Relaxed structures from a DFT study of Si on P's site at the coherent twin boundary on (111) in BP (F-43m); a rotation twin

They can include metastable forms, forms that only their symmetry keeps from distorting, and reference structures, such as a clean host or a free molecule. Many lattices were held, and may come from another functional. Learned potentials proposed many of the starting structures, and made any amorphous part.

A periodic cell with the fault and a point defect at one site (168 B, 167 P and 1 Si atoms, charge -1), relaxed in r2SCAN:
336
Lattice="9.6139 -5.5506 0 0 11.1011 0 0 0 36.678" pbc="T T T"
P 4.805 -2.775 1.939
P 8.011 -2.776 1.941
P 0 0 1.942
P 3.205 0 1.941
P 6.409 0 1.942
P 1.603 2.775 1.941
P 4.808 2.776 1.939
P 8.012 2.774 1.941
P 0 5.548 1.939
P 3.204 5.55 1.942
P 6.409 5.55 1.941
P 1.602 8.325 1.94
B 6.406 -3.699 2.591
B 1.603 -0.926 2.594
B 4.806 -0.925 2.595
B 8.012 -0.926 2.595
B 0 1.851 2.594
B 3.208 1.851 2.591
B 6.41 1.85 2.595
B 1.602 4.624 2.595
B 4.807 4.625 2.595
B 8.011 4.625 2.594
B 0 7.397 2.591
B 3.204 7.401 2.595
P 6.407 -3.699 4.552
P 1.601 -0.925 4.557
P 4.806 -0.925 4.559
P 8.011 -0.926 4.559
P 0 1.849 4.557
P 3.207 1.851 4.552
P 6.41 1.85 4.559
P 1.602 4.624 4.559
P 4.808 4.625 4.559
P 8.012 4.626 4.557
P 0 7.398 4.552
P 3.204 7.401 4.559
B 8.003 -4.621 5.205
B 6.408 -1.851 5.21
B 3.203 -1.85 5.213
B 1.61 0.93 5.205
B 4.807 0.926 5.21
B 8.012 0.924 5.21
B 0 3.699 5.213
B 3.206 3.7 5.21
B 6.41 3.701 5.213
B 1.601 6.475 5.21
B 4.807 6.476 5.21
B 0 9.242 5.205
P 8.02 -4.63 7.163
P 6.41 -1.853 7.174
P 3.201 -1.849 7.177
P 1.594 0.92 7.163
P 4.804 0.925 7.174
P 8.012 0.927 7.174
P 0 3.697 7.177
P 3.203 3.698 7.174
P 6.412 3.702 7.177
P 1.601 6.478 7.174
P 4.809 6.475 7.174
P 0 9.26 7.163
B 4.805 -2.775 7.826
B 8.01 -2.781 7.829
B 0 0 7.778
B 3.2 0.004 7.829
B 6.409 0 7.825
B 1.603 2.77 7.828
B 4.808 2.776 7.826
B 8.017 2.777 7.828
B 0 5.549 7.826
B 3.204 5.55 7.825
B 6.413 5.554 7.829
B 1.597 8.328 7.828
P 4.803 -2.773 9.813
P 8 -2.779 9.818
Si 0 0.001 9.809
P 3.206 0.012 9.818
P 6.409 0.001 9.813
P 1.614 2.771 9.818
P 4.811 2.778 9.813
P 8.021 2.767 9.818
P 0 5.546 9.813
P 3.204 5.551 9.813
P 6.407 5.563 9.818
P 1.593 8.318 9.818
B 7.975 -4.604 10.481
B 3.199 -1.847 10.465
B 6.405 -1.842 10.464
B 1.639 0.947 10.481
B 4.815 0.925 10.464
B 8.006 0.918 10.464
B 0 3.694 10.465
B 3.208 3.709 10.465
B 6.415 3.704 10.465
B 1.607 6.469 10.464
B 4.798 6.475 10.464
B 0 9.209 10.481
P 8.002 -4.619 12.42
P 6.408 -1.85 12.427
P 3.202 -1.848 12.425
P 1.612 0.931 12.42
P 4.807 0.927 12.427
P 8.012 0.924 12.427
P 0 3.698 12.425
P 3.206 3.7 12.428
P 6.411 3.702 12.425
P 1.601 6.475 12.427
P 4.806 6.478 12.427
P 0 9.241 12.42
B 6.408 -3.699 13.091
B 1.599 -0.923 13.076
B 4.806 -0.924 13.081
B 8.011 -0.925 13.081
B 0 1.848 13.076
B 3.205 1.851 13.091
B 6.41 1.851 13.081
B 1.602 4.625 13.081
B 4.807 4.626 13.081
B 8.014 4.628 13.076
B 0 7.4 13.091
B 3.204 7.402 13.081
P 6.405 -3.697 15.047
P 1.601 -0.924 15.038
P 4.806 -0.924 15.043
P 8.011 -0.925 15.043
P 0 1.85 15.038
P 3.208 1.853 15.047
P 6.41 1.852 15.043
P 1.602 4.625 15.043
P 4.808 4.627 15.043
P 8.012 4.627 15.038
P 0 7.397 15.047
P 3.204 7.402 15.043
B 4.804 -2.773 15.702
B 8.011 -2.775 15.698
B 0 0.001 15.696
B 3.204 0.001 15.698
B 6.409 0.001 15.698
B 1.602 2.775 15.698
B 4.809 2.777 15.702
B 8.012 2.777 15.698
B 0 5.549 15.702
B 3.204 5.551 15.698
B 6.41 5.552 15.698
B 1.601 8.327 15.698
P 4.805 -2.773 17.662
P 8.012 -2.774 17.66
P 0 0.001 17.658
P 3.204 0.001 17.66
P 6.409 0.001 17.659
P 1.602 2.776 17.66
P 4.808 2.777 17.662
P 8.011 2.777 17.66
P 0 5.55 17.662
P 3.204 5.552 17.66
P 6.409 5.552 17.66
P 1.602 8.327 17.659
B 8.012 -4.624 18.315
B 3.203 -1.848 18.317
B 6.409 -1.849 18.316
B 1.602 0.926 18.315
B 4.807 0.926 18.316
B 8.011 0.926 18.316
B 0 3.701 18.317
B 3.204 3.702 18.316
B 6.41 3.702 18.317
B 1.602 6.477 18.316
B 4.806 6.477 18.316
B 0 9.253 18.315
P 8.012 -4.624 20.277
P 3.204 -1.848 20.278
P 6.409 -1.849 20.277
P 1.602 0.926 20.277
P 4.807 0.926 20.277
P 8.011 0.927 20.277
P 0 3.701 20.278
P 3.204 3.702 20.277
P 6.41 3.702 20.278
P 1.602 6.477 20.277
P 4.807 6.477 20.277
P 0 9.253 20.277
B 6.409 -3.699 20.932
B 1.602 -0.923 20.933
B 4.807 -0.924 20.933
B 8.011 -0.924 20.933
B 0 1.851 20.933
B 3.204 1.852 20.932
B 6.409 1.852 20.933
B 1.602 4.627 20.933
B 4.807 4.627 20.933
B 8.012 4.627 20.933
B 0 7.402 20.932
B 3.204 7.402 20.933
P 6.409 -3.699 22.894
P 1.602 -0.924 22.894
P 4.807 -0.924 22.894
P 8.011 -0.924 22.894
P 0 1.851 22.894
P 3.205 1.852 22.894
P 6.409 1.852 22.894
P 1.602 4.627 22.894
P 4.807 4.627 22.894
P 8.012 4.627 22.894
P 0 7.402 22.894
P 3.205 7.402 22.894
B 4.807 -2.774 23.549
B 8.011 -2.774 23.549
B 0 0.001 23.55
B 3.204 0.001 23.549
B 6.409 0.001 23.549
B 1.602 2.777 23.549
B 4.807 2.777 23.549
B 8.011 2.777 23.549
B 0 5.552 23.549
B 3.205 5.552 23.549
B 6.409 5.552 23.549
B 1.602 8.327 23.549
P 4.807 -2.774 25.509
P 8.012 -2.774 25.51
P 0 0.001 25.51
P 3.205 0.001 25.51
P 6.409 0.001 25.51
P 1.602 2.777 25.51
P 4.807 2.777 25.51
P 8.012 2.777 25.51
P 0 5.552 25.509
P 3.205 5.552 25.51
P 6.409 5.552 25.509
P 1.602 8.327 25.51
B 8.011 -4.624 26.166
B 3.205 -1.849 26.166
B 6.409 -1.849 26.166
B 1.602 0.926 26.166
B 4.807 0.926 26.166
B 8.012 0.926 26.166
B 0 3.702 26.166
B 3.205 3.702 26.166
B 6.409 3.702 26.166
B 1.602 6.477 26.166
B 4.807 6.477 26.166
B 0 9.252 26.166
P 8.011 -4.625 28.151
P 3.204 -1.849 28.151
P 6.409 -1.849 28.151
P 1.602 0.926 28.151
P 4.807 0.926 28.151
P 8.011 0.926 28.151
P 0 3.701 28.151
P 3.205 3.701 28.151
P 6.409 3.701 28.151
P 1.602 6.477 28.151
P 4.807 6.477 28.151
P 0 9.252 28.151
B 4.807 -2.774 28.81
B 8.011 -2.774 28.81
B 0 0.001 28.81
B 3.205 0.001 28.81
B 6.409 0.001 28.81
B 1.602 2.776 28.81
B 4.807 2.776 28.811
B 8.012 2.776 28.81
B 0 5.551 28.81
B 3.205 5.551 28.81
B 6.409 5.551 28.81
B 1.602 8.327 28.811
P 4.807 -2.775 30.77
P 8.011 -2.775 30.77
P 0 0 30.769
P 3.204 0 30.77
P 6.409 0 30.77
P 1.602 2.776 30.77
P 4.807 2.776 30.77
P 8.011 2.776 30.77
P 0 5.551 30.77
P 3.204 5.551 30.77
P 6.409 5.551 30.77
P 1.602 8.326 30.77
B 6.409 -3.7 31.424
B 1.602 -0.925 31.423
B 4.807 -0.925 31.424
B 8.011 -0.925 31.424
B 0 1.85 31.424
B 3.205 1.851 31.424
B 6.409 1.85 31.424
B 1.602 4.626 31.424
B 4.807 4.626 31.424
B 8.012 4.626 31.424
B 0 7.401 31.424
B 3.205 7.401 31.424
P 6.409 -3.7 33.386
P 1.602 -0.925 33.386
P 4.807 -0.925 33.386
P 8.011 -0.925 33.386
P 0 1.85 33.386
P 3.204 1.85 33.386
P 6.409 1.85 33.386
P 1.602 4.625 33.386
P 4.807 4.626 33.386
P 8.011 4.625 33.386
P 0 7.401 33.386
P 3.204 7.401 33.386
B 8.011 -4.626 34.04
B 3.204 -1.85 34.039
B 6.409 -1.85 34.04
B 1.602 0.925 34.04
B 4.807 0.925 34.04
B 8.011 0.925 34.04
B 0 3.7 34.039
B 3.205 3.7 34.04
B 6.409 3.7 34.039
B 1.602 6.475 34.04
B 4.807 6.476 34.04
B 0 9.251 34.04
P 8.011 -4.626 36.003
P 3.204 -1.85 36.001
P 6.409 -1.851 36.002
P 1.602 0.925 36.003
P 4.807 0.925 36.002
P 8.012 0.924 36.002
P 0 3.699 36.001
P 3.205 3.7 36.002
P 6.41 3.7 36.001
P 1.602 6.475 36.002
P 4.807 6.475 36.003
P 0 9.25 36.003
B 4.806 -2.775 36.655
B 8.011 -2.776 36.656
B 0 -0.001 36.656
B 3.205 -0.001 36.656
B 6.409 0 36.656
B 1.602 2.775 36.656
B 4.808 2.775 36.655
B 8.011 2.775 36.656
B 0 5.549 36.655
B 3.205 5.55 36.657
B 6.409 5.55 36.656
B 1.602 8.325 36.655

A periodic cell with the fault and a point defect at one site (168 B, 167 P and 1 Si atoms, charge -1), relaxed in r2SCAN:
336
Lattice="9.6139 -5.5506 0 0 11.1011 0 0 0 36.678" pbc="T T T"
P 8.009 -2.775 1.935
P 0 -0.001 1.941
P 3.204 -0.001 1.941
P 6.408 -0.001 1.941
P 1.602 2.774 1.941
P 4.808 2.775 1.935
P 8.011 2.774 1.942
P 0 5.549 1.942
P 3.204 5.549 1.942
P 6.409 5.55 1.941
P 1.602 8.322 1.935
P 4.806 8.325 1.942
B 6.409 -3.701 2.593
B 9.605 -3.696 2.588
B 4.806 -0.926 2.595
B 8.011 -0.926 2.593
B 6.408 1.85 2.593
B 3.212 1.854 2.588
B 1.602 4.624 2.595
B 4.807 4.624 2.593
B 8.011 4.625 2.594
B 0 7.4 2.593
B 3.203 7.4 2.593
B 1.602 10.166 2.588
P 1.601 -0.917 4.548
P 0.007 1.845 4.548
P 3.195 1.845 4.548
P 6.411 -3.703 4.558
P 4.805 -0.925 4.559
P 8.014 -0.928 4.558
P 6.405 1.848 4.558
P 1.601 4.624 4.559
P 4.802 4.623 4.558
P 8.011 4.626 4.559
P -0.001 7.404 4.558
P 3.203 7.404 4.558
B 8.015 -4.626 5.212
B 6.409 -1.851 5.209
B 3.201 -1.847 5.211
B 1.601 0.925 5.161
B 4.802 0.925 5.211
B 8.011 0.925 5.206
B 0.001 3.696 5.212
B 3.201 3.696 5.212
B 6.407 3.7 5.208
B 1.601 6.476 5.209
B 4.806 6.476 5.207
B 0.001 9.254 5.211
P 6.412 -1.852 7.172
P 3.214 -1.846 7.178
Si 1.601 0.925 7.169
P 4.808 0.914 7.178
P 8.01 0.926 7.169
P 0.008 3.707 7.178
P 3.194 3.708 7.178
P 6.404 3.699 7.172
P 9.602 3.705 7.178
P 1.601 6.48 7.172
P 4.805 6.476 7.169
P 8.008 6.465 7.178
B 8.015 -2.778 7.822
B 3.242 -0.022 7.84
B 6.418 0.002 7.817
B 9.607 0.008 7.817
B 1.601 2.82 7.84
B 4.8 2.773 7.821
B 8.006 2.767 7.817
B 9.574 5.529 7.84
B 3.209 5.559 7.817
B 6.398 5.553 7.817
B 1.601 8.332 7.821
B 4.809 8.318 7.818
P 4.806 -2.774 9.806
P 8.014 -2.776 9.809
P 3.209 -0.001 9.805
P 6.409 0.002 9.806
P 9.612 0.002 9.806
P 1.601 2.782 9.805
P 4.802 2.775 9.808
P 8.01 2.776 9.806
P 9.607 5.549 9.805
P 3.204 5.552 9.806
P 6.407 5.552 9.806
P 1.601 8.331 9.808
B 8.011 -4.626 10.472
B 3.205 -1.847 10.472
B 6.41 -1.849 10.466
B 1.601 0.926 10.463
B 4.805 0.925 10.471
B 8.01 0.927 10.467
B 0.001 3.703 10.472
B 3.201 3.703 10.472
B 6.406 3.701 10.465
B 9.611 3.703 10.471
B 1.601 6.479 10.465
B 4.805 6.477 10.468
P 8.009 -4.623 12.427
P 3.204 -1.849 12.427
P 6.409 -1.848 12.426
P 9.612 -1.847 12.427
P 1.601 0.927 12.42
P 4.808 0.928 12.427
P 8.011 0.927 12.427
P 3.205 3.703 12.427
P 6.408 3.702 12.426
P 9.613 3.701 12.427
P 1.602 6.478 12.426
P 4.806 6.478 12.427
B 6.408 -3.698 13.083
B 1.601 -0.922 13.081
B 4.806 -0.923 13.082
B 8.01 -0.923 13.083
B -0.001 1.852 13.081
B 3.203 1.852 13.081
B 6.409 1.853 13.083
B 1.602 4.628 13.082
B 4.806 4.628 13.083
B 8.01 4.628 13.082
B -0.001 7.402 13.083
B 3.204 7.403 13.083
P 6.408 -3.697 15.044
P 1.602 -0.923 15.042
P 4.807 -0.923 15.043
P 8.01 -0.922 15.044
P -0.001 1.853 15.042
P 3.204 1.853 15.042
P 6.409 1.853 15.044
P 1.602 4.628 15.043
P 4.807 4.628 15.044
P 8.011 4.628 15.043
P 0 7.402 15.044
P 3.204 7.403 15.044
B 4.806 -2.773 15.7
B 8.011 -2.773 15.699
B -0.001 0.002 15.698
B 3.204 0.002 15.698
B 6.408 0.003 15.7
B 1.602 2.777 15.698
B 4.806 2.778 15.699
B 8.011 2.778 15.699
B -0.001 5.553 15.699
B 3.204 5.553 15.7
B 6.409 5.553 15.7
B 1.602 8.328 15.699
P 4.807 -2.773 17.661
P 8.011 -2.773 17.66
P 0 0.002 17.66
P 3.205 0.002 17.66
P 6.409 0.003 17.66
P 1.602 2.778 17.66
P 4.807 2.778 17.66
P 8.012 2.778 17.66
P 0 5.553 17.66
P 3.205 5.553 17.66
P 6.41 5.553 17.66
P 1.602 8.328 17.66
B 8.012 -4.623 18.316
B 3.204 -1.848 18.316
B 6.409 -1.848 18.316
B 1.602 0.927 18.315
B 4.807 0.928 18.316
B 8.012 0.927 18.316
B 0 3.702 18.316
B 3.205 3.703 18.316
B 6.409 3.703 18.316
B 1.602 6.478 18.316
B 4.807 6.478 18.316
B 0 9.253 18.316
P 8.012 -4.623 20.277
P 3.205 -1.848 20.277
P 6.41 -1.848 20.277
P 1.603 0.927 20.277
P 4.807 0.928 20.277
P 8.012 0.927 20.277
P 0.001 3.703 20.277
P 3.205 3.703 20.277
P 6.41 3.703 20.277
P 1.603 6.478 20.277
P 4.808 6.478 20.277
P 0.001 9.253 20.277
B 6.41 -3.698 20.933
B 1.603 -0.923 20.933
B 4.807 -0.923 20.932
B 8.012 -0.923 20.933
B 0.001 1.852 20.933
B 3.205 1.852 20.932
B 6.41 1.852 20.932
B 1.603 4.628 20.933
B 4.808 4.628 20.933
B 8.012 4.628 20.932
B 0.001 7.403 20.933
B 3.205 7.403 20.933
P 6.41 -3.699 22.894
P 1.603 -0.924 22.894
P 4.808 -0.924 22.894
P 8.013 -0.924 22.894
P 0.001 1.852 22.894
P 3.206 1.852 22.894
P 6.41 1.852 22.894
P 1.603 4.627 22.894
P 4.808 4.627 22.894
P 8.013 4.627 22.894
P 0.001 7.402 22.894
P 3.206 7.402 22.894
B 4.808 -2.774 23.549
B 8.013 -2.774 23.549
B 0.001 0.001 23.549
B 3.205 0.001 23.549
B 6.41 0.001 23.549
B 1.603 2.776 23.549
B 4.808 2.776 23.549
B 8.013 2.776 23.549
B 0.001 5.552 23.549
B 3.206 5.552 23.549
B 6.41 5.552 23.549
B 1.603 8.327 23.549
P 4.808 -2.774 25.51
P 8.013 -2.775 25.51
P 0.001 0.001 25.51
P 3.206 0.001 25.51
P 6.411 0.001 25.509
P 1.604 2.776 25.51
P 4.808 2.776 25.509
P 8.013 2.776 25.51
P 0.001 5.551 25.51
P 3.206 5.551 25.51
P 6.411 5.551 25.51
P 1.604 8.326 25.51
B 8.013 -4.625 26.166
B 3.206 -1.85 26.165
B 6.41 -1.85 26.165
B 1.603 0.925 26.165
B 4.808 0.926 26.165
B 8.013 0.926 26.165
B 0.001 3.701 26.166
B 3.206 3.701 26.165
B 6.41 3.701 26.165
B 1.604 6.476 26.166
B 4.808 6.476 26.166
B 0.001 9.251 26.166
P 8.013 -4.626 28.151
P 3.206 -1.851 28.151
P 6.411 -1.851 28.151
P 1.604 0.924 28.151
P 4.808 0.925 28.151
P 8.013 0.924 28.151
P 0.001 3.7 28.151
P 3.206 3.7 28.151
P 6.411 3.7 28.151
P 1.604 6.475 28.151
P 4.808 6.475 28.151
P 0.001 9.25 28.151
B 4.808 -2.776 28.81
B 8.013 -2.776 28.81
B 0.001 -0.001 28.81
B 3.206 -0.001 28.81
B 6.411 -0.001 28.81
B 1.604 2.774 28.81
B 4.808 2.775 28.81
B 8.013 2.774 28.81
B 0.001 5.55 28.81
B 3.206 5.55 28.81
B 6.411 5.55 28.81
B 1.604 8.325 28.81
P 4.808 -2.776 30.77
P 8.013 -2.776 30.77
P 0.001 -0.001 30.769
P 3.206 -0.001 30.769
P 6.41 -0.001 30.769
P 1.603 2.774 30.769
P 4.808 2.774 30.77
P 8.013 2.774 30.769
P 0.001 5.549 30.77
P 3.206 5.549 30.77
P 6.41 5.549 30.769
P 1.603 8.325 30.77
B 6.41 -3.702 31.423
B 1.604 -0.926 31.423
B 4.808 -0.926 31.423
B 8.013 -0.926 31.423
B 0.001 1.849 31.423
B 3.206 1.849 31.423
B 6.41 1.849 31.423
B 1.603 4.624 31.423
B 4.808 4.625 31.423
B 8.013 4.625 31.423
B 0.001 7.399 31.423
B 3.206 7.399 31.423
P 6.41 -3.702 33.386
P 1.603 -0.926 33.386
P 4.807 -0.926 33.385
P 8.012 -0.926 33.386
P 0.001 1.849 33.386
P 3.205 1.849 33.386
P 6.41 1.849 33.385
P 1.603 4.624 33.385
P 4.808 4.624 33.386
P 8.013 4.624 33.385
P 0.001 7.399 33.386
P 3.205 7.399 33.386
B 8.012 -4.627 34.039
B 3.206 -1.852 34.039
B 6.409 -1.851 34.038
B 1.603 0.924 34.04
B 4.808 0.924 34.039
B 8.012 0.924 34.04
B 0.001 3.699 34.039
B 3.205 3.699 34.039
B 6.411 3.7 34.038
B 1.603 6.473 34.038
B 4.808 6.474 34.039
B 0.001 9.25 34.039
P 8.011 -4.626 36.002
P 6.408 -1.851 36
P 1.603 0.924 36.003
P 4.807 0.924 36.002
P 8.012 0.924 36.003
P 0 3.699 36.002
P 3.205 3.699 36.002
P 6.411 3.7 36
P 1.602 6.473 36
P 4.807 6.474 36.003
P 0 9.249 36.002
P 3.205 9.249 36.002
B 4.807 -2.776 36.656
B 8.009 -2.775 36.652
B 3.205 -0.001 36.656
B 6.409 -0.001 36.655
B 1.602 2.775 36.656
B 4.81 2.776 36.652
B 8.012 2.774 36.656
B 0 5.549 36.655
B 3.205 5.549 36.655
B 6.41 5.55 36.655
B 1.602 8.322 36.652
B 0 11.1 36.656

A periodic cell with the fault and a point defect at one site (168 B, 167 P and 1 Si atoms, charge -1), relaxed in r2SCAN:
336
Lattice="9.6139 -5.5506 0 0 11.1011 0 0 0 36.678" pbc="T T T"
P 4.807 -2.776 1.94
P 8.012 -2.776 1.94
P 0.001 0 1.94
P 3.205 0 1.94
P 6.41 0 1.94
P 1.603 2.775 1.94
P 4.808 2.775 1.94
P 8.012 2.775 1.94
P 0.001 5.55 1.94
P 3.205 5.55 1.94
P 6.41 5.55 1.94
P 1.603 8.325 1.94
B 6.409 -3.7 2.593
B 1.603 -0.926 2.594
B 4.808 -0.925 2.594
B 8.012 -0.925 2.593
B 0.001 1.85 2.594
B 3.205 1.85 2.594
B 6.411 1.85 2.593
B 1.603 4.625 2.594
B 4.808 4.625 2.593
B 8.012 4.625 2.594
B 0.001 7.4 2.593
B 3.205 7.4 2.593
P 6.409 -3.7 4.556
P 1.603 -0.926 4.557
P 4.807 -0.926 4.557
P 8.011 -0.925 4.556
P 0 1.85 4.557
P 3.205 1.85 4.557
P 6.41 1.85 4.556
P 1.603 4.625 4.557
P 4.808 4.625 4.556
P 8.012 4.625 4.557
P 0.001 7.4 4.556
P 3.205 7.4 4.556
B 8.01 -4.625 5.208
B 6.41 -1.85 5.21
B 9.613 -1.85 5.208
B 1.603 0.925 5.211
B 4.809 0.926 5.208
B 8.012 0.925 5.21
B 3.207 3.701 5.208
B 6.41 3.7 5.21
B 1.603 6.475 5.21
B 4.807 6.475 5.21
B 0.001 9.249 5.208
B 3.205 9.249 5.208
P 3.206 -1.851 7.169
P 6.41 -1.851 7.173
P 1.603 0.925 7.173
P 4.808 0.924 7.169
P 8.012 0.925 7.173
P 0.001 3.701 7.169
P 3.205 3.701 7.169
P 6.409 3.7 7.173
P 1.603 6.476 7.173
P 4.807 6.475 7.173
P 8.011 6.474 7.169
P -0.001 9.25 7.169
B 4.807 -2.776 7.826
B 8.013 -2.776 7.826
B 3.212 -0.005 7.821
B 6.41 0 7.826
B 1.603 2.783 7.82
B 4.807 2.774 7.826
B 8.012 2.775 7.826
B 9.607 5.546 7.82
B 0 5.55 7.826
B 3.205 5.55 7.826
B 6.409 5.55 7.826
B 1.603 8.327 7.826
P 4.804 -2.774 9.814
P 8.013 -2.776 9.814
P 0.009 0.004 9.805
P 3.197 0.004 9.805
P 6.407 0.001 9.814
P 1.603 2.765 9.805
P 4.806 2.774 9.814
P 8.015 2.776 9.814
P 0 5.546 9.814
P 3.205 5.547 9.814
P 6.413 5.552 9.814
P 1.603 8.327 9.814
B 1.603 0.925 10.426
B 8.016 -4.626 10.472
B 6.409 -1.85 10.469
B 3.203 -1.847 10.472
B 4.803 0.925 10.471
B 8.012 0.924 10.47
B 0.003 3.696 10.472
B 3.203 3.696 10.472
B 6.411 3.7 10.469
B 1.603 6.474 10.469
B 4.807 6.475 10.47
B 0.002 9.254 10.471
P 8.011 -4.615 12.437
P 9.604 -1.855 12.437
P 6.406 -1.848 12.431
Si 1.603 0.925 12.432
P 4.809 0.936 12.437
P 8.012 0.925 12.432
P 3.215 3.695 12.437
P 6.413 3.702 12.431
P 1.603 6.471 12.431
P 4.807 6.475 12.432
P 0.009 9.244 12.437
P 3.196 9.244 12.437
B 9.577 -3.679 13.097
B 4.802 -0.923 13.078
B 8.009 -0.918 13.077
B 6.418 1.849 13.077
B 9.609 1.843 13.077
B 3.242 1.871 13.097
B 1.603 4.62 13.079
B 4.81 4.633 13.077
B 8.016 4.628 13.079
B 3.21 7.394 13.077
B 6.401 7.399 13.077
B 1.603 10.133 13.097
P 6.409 -3.699 15.043
P 9.604 -3.695 15.038
P 4.805 -0.924 15.041
P 8.01 -0.926 15.043
P 3.215 1.856 15.038
P 6.41 1.851 15.043
P 1.603 4.623 15.042
P 4.809 4.625 15.043
P 8.014 4.626 15.041
P 0.001 7.4 15.043
P 3.204 7.4 15.043
P 1.603 10.164 15.038
B 4.806 -2.775 15.697
B 8.01 -2.775 15.708
B 0.003 0.001 15.692
B 3.202 0.001 15.692
B 6.409 0 15.697
B 1.602 2.772 15.692
B 4.808 2.776 15.708
B 8.012 2.775 15.697
B 0 5.55 15.697
B 3.205 5.55 15.697
B 6.41 5.551 15.697
B 1.602 8.324 15.708
P 4.806 -2.775 17.659
P 8.008 -2.773 17.664
P 0.001 0 17.654
P 3.204 0 17.654
P 6.408 0.001 17.659
P 1.602 2.775 17.654
P 4.811 2.778 17.664
P 8.012 2.776 17.659
P 0 5.55 17.659
P 3.205 5.55 17.659
P 6.41 5.551 17.659
P 1.602 8.321 17.664
B 8.012 -4.625 18.315
B 3.204 -1.85 18.315
B 6.407 -1.849 18.319
B 1.602 0.925 18.312
B 4.806 0.926 18.315
B 8.011 0.925 18.314
B 0 3.7 18.315
B 3.205 3.7 18.315
B 6.411 3.702 18.319
B 1.602 6.473 18.319
B 4.807 6.476 18.314
B 0.001 9.251 18.315
P 8.012 -4.625 20.276
P 3.205 -1.85 20.276
P 6.408 -1.849 20.278
P 1.602 0.925 20.274
P 4.807 0.925 20.276
P 8.012 0.925 20.276
P 0 3.701 20.276
P 3.204 3.701 20.276
P 6.411 3.702 20.278
P 1.602 6.474 20.278
P 4.807 6.476 20.276
P 0 9.252 20.276
B 6.409 -3.7 20.932
B 1.602 -0.924 20.932
B 4.806 -0.924 20.934
B 8.011 -0.925 20.932
B 0 1.85 20.932
B 3.204 1.85 20.932
B 6.409 1.851 20.932
B 1.602 4.625 20.934
B 4.807 4.626 20.932
B 8.012 4.626 20.934
B 0 7.401 20.932
B 3.204 7.401 20.932
P 6.409 -3.7 22.893
P 1.602 -0.924 22.893
P 4.806 -0.924 22.894
P 8.011 -0.924 22.893
P 0 1.851 22.893
P 3.204 1.851 22.893
P 6.409 1.851 22.893
P 1.602 4.626 22.894
P 4.807 4.626 22.893
P 8.012 4.626 22.894
P 0 7.401 22.893
P 3.205 7.401 22.893
B 4.807 -2.775 23.549
B 8.011 -2.775 23.549
B 0 0.001 23.549
B 3.204 0.001 23.549
B 6.409 0.001 23.549
B 1.602 2.776 23.549
B 4.807 2.776 23.549
B 8.011 2.776 23.549
B 0 5.551 23.549
B 3.204 5.551 23.549
B 6.409 5.551 23.549
B 1.602 8.326 23.549
P 4.807 -2.775 25.509
P 8.011 -2.775 25.509
P 0 0.001 25.509
P 3.204 0.001 25.509
P 6.409 0.001 25.509
P 1.602 2.776 25.509
P 4.807 2.776 25.509
P 8.011 2.776 25.509
P 0 5.551 25.509
P 3.205 5.551 25.509
P 6.409 5.551 25.509
P 1.602 8.327 25.509
B 8.011 -4.625 26.166
B 3.204 -1.849 26.166
B 6.409 -1.85 26.165
B 1.602 0.926 26.166
B 4.807 0.926 26.166
B 8.011 0.926 26.166
B 0 3.701 26.165
B 3.204 3.701 26.165
B 6.409 3.701 26.165
B 1.602 6.476 26.165
B 4.807 6.476 26.166
B 0 9.252 26.166
P 8.011 -4.625 28.15
P 3.204 -1.85 28.15
P 6.409 -1.85 28.15
P 1.602 0.926 28.151
P 4.807 0.926 28.15
P 8.011 0.926 28.15
P 0 3.701 28.15
P 3.204 3.701 28.15
P 6.409 3.701 28.15
P 1.602 6.476 28.15
P 4.807 6.476 28.15
P 0 9.251 28.15
B 4.807 -2.775 28.81
B 8.012 -2.775 28.81
B 0 0.001 28.811
B 3.205 0.001 28.81
B 6.409 0 28.81
B 1.602 2.776 28.811
B 4.807 2.776 28.81
B 8.012 2.776 28.81
B 0 5.551 28.81
B 3.205 5.551 28.81
B 6.409 5.551 28.81
B 1.602 8.326 28.81
P 4.807 -2.775 30.769
P 8.012 -2.775 30.769
P 0 0 30.769
P 3.205 0 30.769
P 6.409 0 30.769
P 1.602 2.776 30.769
P 4.807 2.776 30.769
P 8.012 2.776 30.769
P 0 5.551 30.769
P 3.205 5.551 30.769
P 6.409 5.551 30.769
P 1.602 8.326 30.769
B 6.409 -3.7 31.424
B 1.603 -0.925 31.424
B 4.807 -0.925 31.424
B 8.012 -0.925 31.424
B 0 1.85 31.424
B 3.205 1.85 31.424
B 6.409 1.85 31.424
B 1.603 4.626 31.424
B 4.807 4.626 31.424
B 8.012 4.626 31.424
B 0 7.401 31.424
B 3.205 7.401 31.424
P 6.41 -3.7 33.385
P 1.603 -0.925 33.385
P 4.807 -0.925 33.385
P 8.012 -0.925 33.385
P 0 1.85 33.385
P 3.205 1.85 33.385
P 6.41 1.85 33.385
P 1.603 4.625 33.385
P 4.807 4.626 33.385
P 8.012 4.626 33.385
P 0 7.401 33.385
P 3.205 7.401 33.385
B 8.012 -4.625 34.04
B 3.205 -1.85 34.039
B 6.41 -1.85 34.04
B 1.603 0.925 34.04
B 4.807 0.925 34.039
B 8.012 0.925 34.04
B 0.001 3.7 34.04
B 3.205 3.7 34.04
B 6.41 3.7 34.04
B 1.603 6.476 34.04
B 4.807 6.476 34.04
B 0.001 9.251 34.04
P 8.012 -4.626 36.002
P 3.205 -1.85 36.002
P 6.41 -1.85 36.002
P 1.603 0.925 36.002
P 4.807 0.925 36.002
P 8.012 0.925 36.002
P 0.001 3.7 36.002
P 3.205 3.7 36.002
P 6.41 3.7 36.002
P 1.603 6.475 36.002
P 4.808 6.476 36.002
P 0.001 9.251 36.002
B 4.807 -2.775 36.655
B 8.012 -2.775 36.656
B 0.001 0 36.656
B 3.205 0 36.656
B 6.41 0 36.655
B 1.603 2.775 36.656
B 4.808 2.775 36.656
B 8.012 2.775 36.655
B 0.001 5.55 36.655
B 3.205 5.55 36.655
B 6.41 5.551 36.655
B 1.603 8.326 36.656
